Relaxed structures: amorphous SiO2/HfO2 with an oxide layer of 75% Y and 25% Ca

Each slab has the added oxide between SiO2 below and HfO2 above. Learned potentials melted, quenched and relaxed it. DFT then relaxed only its middle, for up to 12 steps.

A slab (Ca2Hf24O107Si24Y6), relaxed in r2SCAN:
163
Lattice="10.5 0 0 0 10.5 0 0 0 29" pbc="T T F"
O 5.556 5.339 5.24
O 2.915 6.08 5.267
O 3.831 10.454 5.28
O 4.749 7.971 5.361
O 6.627 9.704 5.384
O 1.243 9.675 5.515
Si 4.431 6.442 5.746
O 7.293 3.114 5.793
O 9.223 9.119 5.783
Si 5.069 9.499 5.82
O 1.045 4.351 5.901
O 0.517 7.113 5.899
Si 2.395 0.167 6.078
O 1.891 1.73 6.133
O 9.864 2.401 6.204
Si 6.113 4.17 6.239
Si 1.555 5.878 6.157
Si 0.204 8.68 6.291
Si 7.862 9.688 6.461
Si 0.844 2.901 6.637
O 4.822 3.277 6.711
Si 8.362 2.306 6.77
O 8.015 0.734 6.949
O 4.457 6.346 7.36
O 5.171 9.845 7.419
O 6.718 4.893 7.578
O 2.683 10.059 7.565
O 1.917 5.953 7.738
O 7.599 8.615 7.676
O 0.293 8.938 7.898
O 8.348 3.036 8.241
Si 4.509 2.993 8.291
O 0.941 3.118 8.251
Si 3.371 5.82 8.423
Si 4.021 10.445 8.4
O 3.85 1.557 8.49
Si 7.117 3.914 8.821
O 3.652 4.265 8.84
O 5.892 2.899 9.131
O 8.444 6.729 9.144
Si 7.924 8.269 9.21
Si 0.215 8.973 9.503
O 3.288 6.764 9.709
Si 0.697 3.715 9.795
O 9.133 9.149 9.847
O 4.282 9.806 9.846
O 9.808 4.553 9.974
O 0.71 7.518 10.064
O 6.615 8.522 10.113
O 1.026 10.238 10.102
O 7.352 4.651 10.229
Si 8.658 5.641 10.32
O 1.657 4.919 10.409
Si 1.903 6.541 10.569
O 0.799 2.378 10.725
Si 5.413 9.25 10.898
Si 1.004 0.846 11.328
O 8.58 6.459 11.688
O 4.704 8.167 11.873
O 5.814 10.449 11.897
O 2.288 7.053 12.027
O 10.141 0.469 12.168
O 2.256 0.699 12.299
Ca 6.712 1.802 12.76
Si 3.698 7.266 12.784
O 4.279 5.796 13.098
Si 9.222 6.937 13.116
O 4.581 2.278 13.213
O 0.119 6.157 13.207
O 9.275 8.603 13.181
Y 4.027 0.041 13.414
Si 9.747 10.134 13.496
Hf 3.902 3.991 13.888
O 8.393 0.454 14.04
O 3.359 8.26 14.01
O 8.254 6.454 14.317
O 7.476 2.837 14.639
O 2.111 3.777 14.719
O 0.346 10.173 14.684
O 10.073 2.524 14.767
Y 0.207 5.024 14.976
Si 8.645 1.825 15.085
O 5.48 10.412 15.238
O 5.061 4.176 15.348
O 2.921 0.162 15.367
Y 1.497 1.778 15.486
Y 7.036 5.114 15.52
Y 1.842 8.671 15.52
Y 7.048 9.107 15.723
O 0.343 7.1 15.912
O 5.976 7.277 15.922
O 9.074 4.526 16.343
O 8.641 0.961 16.489
Hf 4.297 0.247 16.973
O 2.976 1.956 17.187
O 3.401 8.728 17.22
Ca 4.501 3.69 17.493
O 3.512 5.774 17.498
O 5.678 1.675 17.588
O 0.377 1.999 17.614
O 6.184 5.356 17.588
Hf 4.893 7.188 17.644
O 0.776 9.142 17.602
O 5.909 9.268 17.639
O 0.857 5.333 17.699
Hf 10.211 7.207 17.789
O 8.664 8.71 17.78
Hf 9.853 0.144 17.991
Hf 9.914 3.911 18.075
O 8.963 5.879 18.692
O 8.186 3.371 18.861
O 3.209 0.23 19.008
Hf 2.026 1.991 19.09
Hf 2.313 5.558 19.145
O 8.324 0.38 19.201
Hf 6.801 1.889 19.182
Hf 7.17 5.221 19.247
Hf 2.256 8.98 19.162
Hf 7.118 9.149 19.217
O 3.069 3.702 19.273
O 6.239 7.215 19.458
O 0.792 7.286 19.527
O 3.415 7.348 19.457
O 0.639 0.237 19.631
O 0.564 3.603 19.72
O 5.848 3.657 19.711
O 5.889 0.139 19.788
O 1.849 1.944 21.324
O 7.099 1.944 21.322
O 1.85 5.445 21.326
O 7.1 5.446 21.324
O 1.853 8.939 21.329
O 7.101 8.942 21.325
O 9.822 1.943 21.516
O 4.572 1.952 21.518
O 9.823 5.447 21.52
O 4.571 5.455 21.52
O 4.572 8.95 21.52
O 9.824 8.944 21.519
Hf 0.438 0.195 21.807
Hf 5.688 0.2 21.806
Hf 0.437 3.696 21.807
Hf 5.687 3.703 21.806
Hf 0.441 7.196 21.811
Hf 5.69 7.201 21.808
Hf 8.35 1.944 22.907
Hf 3.102 1.951 22.908
Hf 8.353 5.445 22.909
Hf 3.102 5.451 22.912
Hf 3.105 8.949 22.913
Hf 8.353 8.944 22.909
O 1.807 0.201 23.282
O 4.248 0.202 23.331
O 7.055 0.199 23.281
O 9.498 0.194 23.331
O 1.806 3.701 23.282
O 4.248 3.702 23.332
O 7.056 3.699 23.28
O 9.497 3.693 23.33
O 1.811 7.195 23.287
O 4.254 7.203 23.339
O 7.06 7.196 23.282
O 9.502 7.196 23.337

A slab (Ca2Hf24O107Si24Y6), relaxed in r2SCAN:
163
Lattice="10.5 0 0 0 10.5 0 0 0 29" pbc="T T F"
O 7.792 6.409 5.262
O 9.318 0.576 5.376
O 6.5 4.325 5.415
O 5.131 6.697 5.37
O 0.735 9.336 5.4
O 4.4 3.028 5.452
O 9.634 3.344 5.546
O 1.735 3.892 5.637
O 7.236 1.981 5.701
O 2.828 7.731 5.659
Si 6.416 5.857 5.837
O 10.344 5.91 5.753
Si 8.843 1.992 6.036
Si 5.953 2.95 6.017
O 9.013 8.357 6.016
Si 9.833 9.723 6.112
Si 0.259 4.372 6.156
Si 9.035 6.769 6.218
Si 2.049 9.017 6.257
Si 3.193 3.701 6.365
O 2.794 10.474 6.364
Si 3.943 6.858 6.473
O 3.531 5.275 6.846
O 3.059 2.506 7.487
O 6.294 5.914 7.466
O 9.304 1.963 7.605
O 5.747 2.725 7.606
Si 2.815 0.906 7.717
O 4.352 7.884 7.709
O 1.593 8.544 7.74
O 9.842 10.011 7.712
O 0.318 4.396 7.784
O 8.743 6.346 7.79
Si 10.226 0.905 8.439
O 1.346 0.961 8.408
O 3.918 0.04 8.602
Si 7.461 5.685 8.568
O 7.516 4.09 8.885
Si 4.218 8.94 8.964
Si 6.238 3.048 9.12
Si 0.324 5.007 9.276
O 1.202 6.392 9.315
Si 1.509 7.987 9.267
O 4.996 3.886 9.74
O 5.62 8.887 9.742
O 7.094 6.649 9.817
O 0.935 3.591 9.916
O 2.974 8.367 9.873
O 9.739 0.728 10.011
O 6.988 2.063 10.128
O 9.443 5.097 10.067
O 0.372 8.795 10.109
O 8.198 9.049 10.166
Si 6.872 8.129 10.446
Si 9.608 9.64 10.63
Y 8.909 3.054 10.69
Si 4.529 4.418 11.188
O 2.928 4.448 11.332
Si 1.642 3.467 11.387
O 5.055 5.878 11.569
O 1.969 1.955 11.704
O 6.631 8.09 12.045
O 5.173 3.39 12.283
O 0.464 4.11 12.301
O 9.608 9.688 12.262
O 8.674 2.227 12.746
O 4.851 0.334 12.854
Hf 5.415 6.975 13.162
Y 2.962 0.97 13.291
O 1.586 9.374 13.288
Y 6.703 0.811 13.414
O 3.654 7.744 13.421
O 1.04 6.859 13.601
Si 0.01 9.763 13.623
O 0.18 0.849 13.948
Si 4.948 3.619 13.888
Si 2.163 7.944 13.941
Hf 0.016 5.108 13.988
Si 9.54 2.042 14.115
O 3.441 3.161 14.23
O 8.674 5.555 14.166
O 5.417 5.148 14.288
O 6.041 2.616 14.552
O 10.432 3.213 14.75
O 6.342 7.542 14.948
O 9.934 9.03 14.941
O 8.469 1.401 15.176
O 2.727 0.685 15.513
O 6.224 10.425 15.524
O 2.159 8.188 15.567
Y 7.267 5.594 15.767
O 0.726 5.519 15.874
Ca 2.139 2.964 16.035
Hf 0.188 7.35 16.306
Hf 6.213 8.725 16.483
Y 6.298 1.894 16.588
Y 9.53 0.342 16.797
Hf 2.692 9.859 16.827
O 8.741 7.033 16.85
O 7.287 3.821 17.081
O 0.737 9.41 17.246
O 0.486 1.937 17.26
O 4.295 2.426 17.309
O 4.352 8.782 17.331
O 6.184 6.895 17.708
O 7.819 9.342 17.717
O 8.004 1.465 18.165
O 0.687 7.102 18.215
O 3.511 5.836 18.636
O 2.547 0.471 18.652
Hf 7.949 7.165 18.792
O 5.698 0.449 18.92
Hf 7.859 3.488 18.941
Hf 4.432 7.394 18.99
Hf 4.216 1.838 19.133
O 8.446 5.352 19.08
O 10.075 0.143 19.217
Hf 0.796 1.757 19.164
Hf 0.749 8.867 19.192
Ca 1.497 5.376 19.374
Hf 7.505 10.402 19.397
O 2.473 2.987 19.677
O 6.024 3.048 19.692
O 9.772 3.036 19.705
O 2.662 8.342 19.697
O 6.347 8.379 19.749
O 9.4 8.28 19.766
O 0.853 1.651 21.349
O 4.351 1.652 21.349
O 0.853 6.902 21.341
O 4.354 6.903 21.341
O 7.855 6.903 21.343
O 7.851 1.653 21.351
O 0.853 4.178 21.539
O 4.35 4.178 21.536
O 7.852 4.179 21.539
O 0.853 9.43 21.539
O 4.358 9.431 21.538
O 7.856 9.432 21.535
Hf 2.601 3.061 21.831
Hf 6.101 3.063 21.829
Hf 9.601 3.063 21.83
Hf 2.605 8.315 21.822
Hf 6.106 8.315 21.822
Hf 9.603 8.314 21.825
Hf 0.854 0.398 22.933
Hf 4.356 0.398 22.932
Hf 7.855 0.399 22.933
Hf 0.854 5.65 22.927
Hf 4.352 5.651 22.925
Hf 7.853 5.651 22.927
O 2.601 1.691 23.307
O 6.098 1.695 23.305
O 9.605 1.693 23.305
O 2.602 6.943 23.294
O 6.103 6.946 23.296
O 9.606 6.944 23.299
O 2.604 4.501 23.356
O 6.101 4.505 23.351
O 9.602 4.503 23.354
O 2.606 9.749 23.352
O 9.601 9.75 23.357
O 6.108 9.752 23.354

A slab (Ca2Hf24O107Si24Y6), relaxed in r2SCAN:
163
Lattice="10.5 0 0 0 10.5 0 0 0 29" pbc="T T F"
O 3.676 7.601 5.297
O 3.082 10.198 5.43
O 5.307 5.463 5.512
O 2.122 2.226 5.593
O 2.661 4.949 5.587
O 0.123 4.007 5.788
O 5.762 9.239 5.803
Si 3.829 6.07 5.894
O 0.396 0.261 6.021
O 7.866 4.524 6.045
O 7.292 7.121 6.037
Si 4.127 9.036 5.976
O 8.884 2.026 6.146
Si 1.704 3.715 6.15
O 8.358 9.813 6.1
Si 1.979 0.696 6.169
Si 6.698 5.622 6.393
Si 9.169 3.607 6.471
Si 7.172 8.71 6.469
Si 9.377 0.523 6.599
O 3.804 6.419 7.476
O 4.008 9.13 7.592
O 2.336 0.606 7.764
O 1.901 3.538 7.753
O 6.119 5.39 7.944
O 9.402 3.874 8.056
O 7.287 8.563 8.103
O 9.405 0.626 8.226
O 8.967 6.445 8.339
Si 3.455 10.267 8.588
Si 4.685 5.792 8.668
Si 9.754 5.168 8.961
O 0.86 5.498 9.013
Si 8.414 7.812 9.014
O 4.608 0.813 9.11
Si 2.069 4.33 9.129
O 3.625 4.742 9.315
O 9.748 8.714 9.297
Si 9.659 10.34 9.611
O 2.876 9.363 9.81
O 5.061 6.795 9.88
O 0.472 0.44 10.314
O 7.592 7.615 10.371
O 1.753 3.474 10.454
O 9.332 4.955 10.518
O 6.617 1.6 10.618
O 8.419 10.387 10.639
Si 5.118 1.045 10.659
Si 6.229 6.871 11.014
O 6.818 5.36 11.235
Si 3.311 9.471 11.377
O 4.823 10.085 11.377
O 4.308 2.164 11.506
Si 7.86 1.169 11.598
Ca 0.549 6.628 11.718
O 9.006 2.22 11.847
Si 8.336 5.285 11.816
Si 0.816 0.484 11.917
O 2.375 0.095 12.016
Si 1.641 3.444 12.063
O 2.907 8.104 12.17
O 5.993 7.69 12.328
O 8.967 6.63 12.428
O 1.01 2.022 12.527
Y 7.879 8.86 12.593
O 0.675 4.543 12.685
O 10.278 10.128 12.749
O 7.34 0.447 12.921
O 3.026 3.763 12.924
Si 4.336 2.701 13.048
O 8.217 4.274 13.117
O 5.661 3.567 13.373
O 1.146 6.967 13.767
Si 2.464 7.927 13.803
Y 9.722 2.672 13.939
O 4.016 1.642 14.162
Si 6.925 4.136 14.189
O 8.622 8.468 14.441
O 2.043 9.328 14.434
O 3.523 6.924 14.488
Y 2.091 5.131 14.73
O 6.761 5.626 14.737
Ca 10.318 9.665 14.989
O 7.6 3.178 15.316
O 0.534 1.397 15.44
O 0.242 4.086 15.403
Y 8.848 6.647 15.432
Y 2.99 0.418 15.532
O 3.878 4.667 15.915
Y 5.226 6.652 15.895
O 4.16 9.054 16.07
O 10.479 7.806 16.443
O 7.216 7.616 16.5
Hf 0.614 2.783 16.948
O 2.616 2.08 17.123
O 9.162 2.189 17.372
O 8.735 5.043 17.414
O 5.6 2.373 17.508
Hf 7.466 3.351 17.479
Hf 3.967 3.652 17.644
O 5.857 4.895 17.571
O 2.093 10.076 17.647
O 1.888 4.486 17.684
O 9.136 9.765 17.796
O 5.726 10.105 17.87
Hf 3.894 8.932 17.96
Hf 0.575 8.648 18.088
Hf 7.291 8.802 18.053
O 5.207 7.466 18.203
O 2.421 7.508 18.258
O 0.537 1.956 18.948
Hf 9.199 0.866 19.123
Hf 2.25 0.975 19.229
Hf 5.692 1.081 19.222
O 7.482 2.058 19.179
Hf 1.89 5.782 19.19
Hf 9.107 5.768 19.237
O 0.141 7.098 19.229
Hf 5.862 5.931 19.27
O 7.583 7.2 19.264
O 3.879 2.168 19.399
O 3.896 5.011 19.471
O 7.405 4.632 19.723
O 0.409 10.02 19.72
O 3.852 10.059 19.706
O 0.27 4.658 19.77
O 7.426 10.09 19.759
O 2.13 0.683 21.357
O 5.63 0.685 21.352
O 9.121 0.685 21.354
O 2.132 5.934 21.361
O 5.634 5.937 21.363
O 9.123 5.935 21.365
O 2.135 3.405 21.55
O 5.631 3.408 21.555
O 9.129 3.409 21.553
O 2.133 8.655 21.553
O 5.636 8.655 21.556
O 9.132 8.655 21.553
Hf 0.383 4.522 21.842
Hf 3.883 4.522 21.844
Hf 7.381 4.525 21.847
Hf 0.382 9.77 21.838
Hf 3.885 9.769 21.837
Hf 7.383 9.771 21.837
Hf 2.132 1.933 22.94
Hf 5.631 1.931 22.94
Hf 9.129 1.934 22.939
Hf 2.134 7.185 22.945
Hf 5.634 7.184 22.95
Hf 9.132 7.186 22.949
O 0.375 0.638 23.31
O 3.884 0.635 23.31
O 7.377 0.638 23.311
O 0.384 5.888 23.317
O 3.883 5.888 23.319
O 7.38 5.888 23.327
O 0.383 3.078 23.362
O 3.88 3.077 23.369
O 7.38 3.08 23.369
O 0.383 8.331 23.367
O 3.883 8.33 23.367
O 7.385 8.333 23.372

A slab (Ca2Hf24O107Si24Y6), relaxed in r2SCAN:
163
Lattice="10.5 0 0 0 10.5 0 0 0 29" pbc="T T F"
O 2.317 4.683 5.232
O 4.77 3.497 5.425
O 10.159 4.002 5.394
O 4.715 6.122 5.503
O 7.372 3.883 5.784
Si 3.841 4.795 5.824
O 1.594 2.268 6.006
Si 1.159 3.825 6.02
O 6.919 7.622 6.036
O 6.469 1.469 6.258
Si 6.066 3.047 6.308
Si 8.874 3.632 6.346
O 2.811 0.039 6.378
O 8.157 9.908 6.379
Si 5.41 7.195 6.512
O 8.982 2.022 6.639
O 4.389 8.449 6.58
O 9.612 7.793 6.793
Si 7.846 0.887 6.935
Si 8.081 8.376 6.92
Si 2.26 1.358 7.154
Si 3.17 9.232 7.271
O 3.602 4.779 7.423
O 1.856 8.238 7.438
O 1.033 4.197 7.607
O 8.996 4.578 7.668
O 5.712 3.369 7.88
Si 0.318 7.854 7.913
O 3.384 2.216 7.967
O 5.585 6.609 8.027
O 1.217 0.791 8.257
Si 4.162 3.597 8.366
O 7.768 0.681 8.52
Si 10.361 4.846 8.521
O 7.567 8.204 8.479
O 3.718 9.927 8.648
O 0.245 6.421 8.687
O 10.392 9.069 8.89
Si 6.692 7.002 9.183
Si 0.471 10.496 9.414
O 7.438 5.565 9.542
O 3.954 4.059 9.87
O 9.867 0.979 10.02
Si 8.236 1.24 9.968
O 7.879 2.874 9.953
O 10.387 4.278 10.011
Si 3.239 9.842 10.27
O 1.623 10.074 10.47
Si 7.459 4.315 10.552
O 6.28 7.551 10.623
O 3.922 0.61 11.029
O 3.443 8.442 11.09
O 7.645 0.627 11.284
O 10.099 6.677 11.292
O 6.054 4.107 11.381
Si 4.412 4.292 11.404
Si 10.085 5.073 11.422
O 8.564 4.544 11.765
O 3.9 5.707 11.978
Y 1.752 7.009 11.976
O 3.773 3.03 12.226
O 0.851 4.781 12.395
Y 5.221 7.603 12.416
Si 3.919 1.4 12.451
Ca 8.528 8.048 12.473
Ca 7.481 2.296 12.713
O 5.347 1.111 13.145
O 6.563 9.194 13.2
O 0.255 8.172 13.308
O 6.962 6.472 13.413
O 2.689 1.097 13.459
Y 1.297 2.989 13.723
O 9.726 2.657 13.98
O 2.664 7.603 14.022
Si 6.112 10.453 14.117
O 6.981 3.881 14.365
Si 1.127 7.989 14.634
O 7.309 0.899 14.679
Si 6.96 5.472 14.69
O 2.655 4.397 15.015
O 4.991 9.917 15.163
O 0.798 6.549 15.394
Y 8.356 2.654 15.544
Y 3.041 0.357 15.646
O 8.368 5.615 15.62
O 5.681 5.874 15.655
O 1.23 9.238 15.657
O 1.68 2.214 15.815
Y 3.274 6.379 15.849
O 4.167 2.331 16.278
Si 2.912 3.417 16.298
Hf 9.962 5.757 16.719
O 9.656 3.578 17.155
O 3.957 4.612 17.236
O 9.655 7.645 17.321
O 9.824 0.428 17.49
O 6.801 3.74 17.533
O 4.497 7.432 17.483
O 4.458 0.203 17.621
O 1.864 0.352 17.645
O 6.971 0.386 17.642
O 1.846 3.734 17.607
O 1.926 7.478 17.566
O 6.985 7.418 17.713
Hf 5.632 1.97 17.82
Hf 5.787 5.704 17.808
Hf 0.566 9.11 17.794
Hf 0.549 2.071 17.887
Hf 5.728 9.105 18.006
O 9.42 5.582 18.734
Hf 8.442 0.388 19.098
Hf 8.302 3.832 19.066
Hf 8.451 7.415 19.089
Hf 3.145 0.369 19.203
O 4.238 2.274 19.173
Hf 3.091 4.133 19.2
Hf 3.121 7.372 19.161
O 9.528 2.186 19.315
O 9.58 9.143 19.309
O 4.434 5.688 19.385
O 7.058 5.555 19.541
O 4.339 9.085 19.471
O 1.728 2.074 19.591
O 6.981 2.117 19.555
O 1.771 9.149 19.561
O 7.046 9.162 19.583
O 1.861 5.666 19.652
O 2.933 0.383 21.25
O 8.184 0.376 21.258
O 2.931 3.885 21.255
O 8.182 3.882 21.258
O 2.927 7.392 21.253
O 8.179 7.381 21.257
O 0.407 0.384 21.445
O 0.406 3.885 21.446
O 0.402 7.385 21.446
O 5.653 7.383 21.449
O 5.659 0.383 21.451
O 5.658 3.883 21.452
Hf 1.523 2.134 21.736
Hf 6.773 2.132 21.744
Hf 1.52 5.637 21.737
Hf 6.77 5.635 21.742
Hf 1.522 9.135 21.734
Hf 6.772 9.133 21.742
Hf 4.186 0.382 22.836
Hf 9.441 0.38 22.838
Hf 4.186 3.882 22.839
Hf 9.438 3.882 22.839
Hf 4.183 7.385 22.837
Hf 9.436 7.383 22.838
O 2.895 2.135 23.207
O 8.147 2.135 23.213
O 2.891 5.639 23.208
O 8.145 5.635 23.212
O 2.894 9.139 23.208
O 8.145 9.132 23.215
O 0.087 2.132 23.259
O 5.335 2.132 23.265
O 0.085 5.634 23.262
O 5.332 5.634 23.265
O 0.087 9.133 23.261
O 5.334 9.131 23.264

A slab (Ca2Hf24O107Si24Y6), relaxed in r2SCAN:
163
Lattice="10.5 0 0 0 10.5 0 0 0 29" pbc="T T F"
O 1.498 8.148 5.193
O 4.139 8.991 5.323
O 9.318 9.075 5.295
O 3.448 6.298 5.613
O 6.758 9.815 5.563
Si 2.994 7.885 5.796
Si 0.307 8.926 5.984
O 0.81 10.486 6.088
Si 5.265 9.789 6.249
Si 8.231 9.89 6.221
O 5.073 0.924 6.423
O 8.931 0.849 6.613
O 4.364 3.748 6.654
O 0.397 2.699 6.865
Si 3.603 5.219 6.874
Si 0.012 1.104 6.976
Si 4.455 2.186 7.261
O 2.082 4.79 7.304
O 2.825 8.132 7.404
O 10.45 8.149 7.403
O 2.952 1.601 7.459
O 5.263 8.869 7.627
O 8.076 9.159 7.654
Si 1.056 3.74 7.974
O 4.382 6.175 7.982
O 8.307 6.559 8.074
Si 9.045 8.014 8.232
Si 4.171 7.804 8.262
O 0.596 0.721 8.474
O 5.297 2.321 8.66
Si 2.056 1.378 8.792
O 6.665 4.502 8.775
O 10.365 4.466 8.781
O 1.818 2.931 9.204
Si 7.536 5.778 9.275
Si 5.74 3.535 9.676
O 3.678 8.293 9.705
O 2.869 0.406 9.815
O 9.219 8.257 9.814
O 6.413 6.691 10.03
O 8.989 2.616 10.084
Si 9.715 4.081 10.205
O 8.608 5.241 10.386
O 4.736 4.583 10.456
Si 3.511 9.624 10.634
O 7.288 0.447 10.752
O 6.527 2.877 10.921
Si 7.821 1.937 11.003
O 5.013 9.93 11.11
Si 5.478 5.987 11.191
O 0.397 4.09 11.34
Si 8.997 8.578 11.375
O 9.693 9.989 11.733
O 4.258 6.768 11.777
O 7.435 8.664 11.848
Si 6.452 9.999 11.825
Ca 2.747 5.232 11.874
O 2.555 9.358 11.916
O 0.6 1.556 12.132
O 9.798 7.46 12.21
O 6.525 5.437 12.306
O 8.514 1.817 12.471
Si 0.773 3.088 12.618
Si 9.81 0.758 12.685
O 2.336 3.273 13.006
O 6.203 10.473 13.349
O 1.346 6.158 13.423
Si 0.214 7.284 13.537
Si 2.434 9.339 13.547
O 10.315 3.471 13.832
O 4.507 4.72 13.848
Si 6.141 4.923 13.795
O 0.935 8.736 13.896
O 6.876 3.596 14.233
O 2.633 0.279 14.305
O 9.715 0.615 14.262
O 3.645 8.514 14.334
O 9.715 6.732 14.695
Y 8.446 2.387 14.83
Hf 3.365 3.211 14.808
O 6.319 6.126 14.875
Y 4.789 10.337 15.031
Y 0.426 4.973 15.4
Y 4.187 6.626 15.368
Y 7.831 7.742 15.441
O 2.667 4.941 15.612
O 4.809 2.04 15.677
Ca 0.734 0.367 15.865
O 2.005 2.481 16.049
O 5.844 8.65 15.999
O 9.361 3.687 16.148
O 9.33 9.059 16.184
O 7.774 1.89 17.468
Y 5.901 3.155 17.553
O 3.927 7.112 17.57
O 7.643 7.252 17.591
O 3.973 4.199 17.827
O 0.57 4.621 17.779
O 0.684 7.308 17.803
O 4.002 9.758 17.773
O 0.368 1.999 17.866
Hf 2.104 3.277 17.927
O 7.548 4.53 17.894
O 0.804 9.823 17.896
Hf 9.229 3.267 18.123
Hf 5.847 8.51 18.059
Hf 9.415 8.559 18.08
O 7.516 9.699 18.062
Hf 2.356 8.38 18.311
O 5.666 1.655 19.083
O 2.504 1.716 19.166
Hf 7.534 0.702 19.311
Hf 4.089 5.65 19.315
Hf 7.537 5.88 19.331
Hf 4.071 0.478 19.425
Hf 0.517 0.683 19.39
Hf 0.552 5.909 19.383
O 5.765 6.974 19.373
O 9.294 7.006 19.517
O 9.199 1.79 19.663
O 2.396 6.974 19.693
O 2.253 4.458 19.784
O 5.774 4.505 19.828
O 9.361 4.512 19.811
O 5.719 9.691 19.839
O 9.431 9.792 19.769
O 2.352 9.71 19.881
O 0.562 0.396 21.486
O 4.047 0.389 21.48
O 7.567 0.391 21.485
O 0.564 5.645 21.481
O 4.063 5.641 21.484
O 7.545 5.644 21.485
O 0.557 3.122 21.683
O 4.056 3.112 21.667
O 7.552 3.118 21.673
O 0.562 8.368 21.673
O 4.06 8.365 21.675
O 7.564 8.368 21.683
Hf 2.31 4.236 21.964
Hf 5.802 4.238 21.968
Hf 9.305 4.233 21.966
Hf 2.311 9.486 21.966
Hf 5.81 9.479 21.965
Hf 9.314 9.487 21.972
Hf 0.558 1.65 23.069
Hf 4.054 1.649 23.061
Hf 7.555 1.652 23.064
Hf 0.562 6.902 23.064
Hf 4.059 6.898 23.068
Hf 7.558 6.897 23.07
O 2.306 0.358 23.441
O 5.805 0.358 23.428
O 9.312 0.359 23.443
O 2.312 5.608 23.435
O 5.804 5.606 23.446
O 9.307 5.608 23.432
O 2.312 2.8 23.492
O 5.802 2.798 23.492
O 9.3 2.799 23.491
O 5.809 8.048 23.495
O 9.314 8.048 23.495
O 2.309 8.05 23.494

A slab (Ca2Hf24O107Si24Y6), relaxed in r2SCAN:
163
Lattice="10.5 0 0 0 10.5 0 0 0 29" pbc="T T F"
O 9.98 6.447 5.189
O 8.835 9.25 5.209
O 1.002 4.284 5.535
O 8.344 1.584 5.616
Si 9.176 7.733 5.827
O 8.813 4.104 5.93
O 4.013 0.08 5.99
O 3.7 4.014 5.952
Si 10.143 5.045 6.029
O 7.734 7.048 6.019
O 5.351 8.254 5.983
Si 8.335 0.041 6.138
O 2.123 1.965 6.056
O 6.27 3.27 6.201
Si 2.203 3.553 6.36
O 1.362 9.98 6.414
Si 7.845 2.907 6.451
O 6.756 10.362 6.478
Si 2.582 0.539 6.643
O 5.545 5.747 6.571
Si 5.262 9.753 6.606
Si 6.294 7.138 6.7
Si 5.084 4.227 6.769
O 10.095 8.07 7.124
O 9.394 0.018 7.393
Si 0.196 9.522 7.479
O 10.331 5.324 7.631
O 1.98 3.914 7.949
O 7.871 2.614 8.066
O 2.798 0.661 8.242
O 6.611 7.559 8.248
O 4.989 9.603 8.193
O 4.756 4.007 8.338
Si 0.583 4.335 8.678
O 10.26 2.956 8.851
O 0.914 9.46 8.928
Si 5.879 8.676 9.166
Si 8.731 2.97 9.38
Si 2.037 0.003 9.515
Si 5.304 3.916 9.898
O 6.412 5.029 9.884
O 6.918 9.484 10.047
O 0.781 5.02 10.138
O 5.739 2.388 10.248
O 8.764 4.408 10.216
O 4.944 7.805 10.237
O 1.446 1.13 10.435
O 2.984 9.52 10.398
O 8.596 1.838 10.5
Ca 7.151 6.526 11.018
Y 6.804 0.842 11.099
Si 10.036 4.789 11.17
Si 3.901 8.56 11.238
O 4.344 4.32 11.252
Y 10.496 1.55 11.813
O 9.579 6.29 11.758
O 4.874 9.535 12.144
O 3.145 7.556 12.236
O 8.857 0.037 12.285
O 10.295 3.718 12.324
Si 4.785 4.632 12.786
O 6.027 5.698 12.93
O 7.242 8.514 12.855
Si 10.022 6.624 13.297
Si 8.592 9.361 13.276
O 1.05 0.656 13.426
Si 5.856 9.313 13.378
O 1.093 6.409 13.478
O 6.37 0.392 13.629
O 3.442 5.321 13.611
Si 2.676 6.764 13.574
O 9.765 8.261 13.601
O 4.983 3.376 13.799
O 9.129 5.782 14.29
O 5.47 8.428 14.634
O 3.453 10.4 14.629
Si 1.987 0.619 14.697
O 8.26 9.912 14.827
O 2.852 7.576 14.946
Y 6.93 6.258 14.972
Si 7.085 0.625 15.135
O 2.108 2.102 15.423
Ca 9.564 3.771 15.499
Y 3.811 3.657 15.56
O 8.1 1.762 15.673
Hf 3.956 8.959 15.942
O 1.221 10.19 15.869
Y 9.929 8.922 16
O 5.2 5.459 16.064
O 5.873 0.436 16.166
O 8.191 7.593 16.338
O 7.959 4.888 16.454
O 5.496 8.228 17.317
O 10.171 2.45 17.497
O 3.021 4.965 17.482
O 10.484 5.054 17.484
O 3.544 10.266 17.534
Y 1.6 1.107 17.582
O 3.667 2.394 17.572
O 3.055 7.619 17.621
Hf 8.665 6.213 17.706
O 0.03 7.616 17.651
Hf 8.411 1.399 17.842
Hf 4.788 6.274 17.806
O 9.717 10.227 17.835
O 6.687 2.602 17.924
Hf 1.533 6.202 18.125
Hf 5.21 0.99 18.157
O 7.136 10.439 18.446
O 6.746 6.16 18.477
Hf 6.532 8.595 19.088
Hf 3.26 3.573 19.204
Hf 10.335 3.647 19.187
Hf 3.275 8.971 19.23
O 1.539 10.048 19.233
Hf 6.773 4.053 19.307
O 4.88 4.796 19.284
Hf 10.384 8.896 19.259
O 8.666 4.823 19.385
O 8.511 7.895 19.508
O 1.527 2.316 19.56
O 1.523 4.843 19.579
O 4.989 10.015 19.562
O 8.662 2.233 19.663
O 1.488 7.539 19.723
O 4.821 7.492 19.719
O 4.899 2.261 19.765
O 3.229 3.451 21.333
O 6.734 3.456 21.335
O 10.23 3.453 21.329
O 3.244 8.705 21.34
O 6.74 8.707 21.345
O 10.235 8.702 21.342
O 3.235 0.929 21.53
O 6.736 0.932 21.536
O 10.236 0.928 21.524
O 3.235 6.182 21.528
O 6.735 6.182 21.535
O 10.235 6.181 21.528
Hf 1.484 2.046 21.814
Hf 4.984 2.047 21.821
Hf 8.487 2.047 21.818
Hf 1.486 7.297 21.823
Hf 4.987 7.298 21.827
Hf 8.487 7.301 21.828
Hf 3.232 4.711 22.914
Hf 6.734 4.712 22.919
Hf 10.233 4.711 22.912
Hf 3.237 9.963 22.922
Hf 6.737 9.964 22.926
Hf 10.237 9.965 22.92
O 1.484 0.615 23.345
O 8.49 0.616 23.347
O 1.482 3.422 23.283
O 4.982 3.421 23.288
O 8.484 3.423 23.287
O 1.484 5.861 23.343
O 8.486 5.862 23.348
O 1.489 8.673 23.291
O 4.987 8.675 23.296
O 8.487 8.674 23.3
O 4.984 0.614 23.35
O 4.981 5.861 23.35
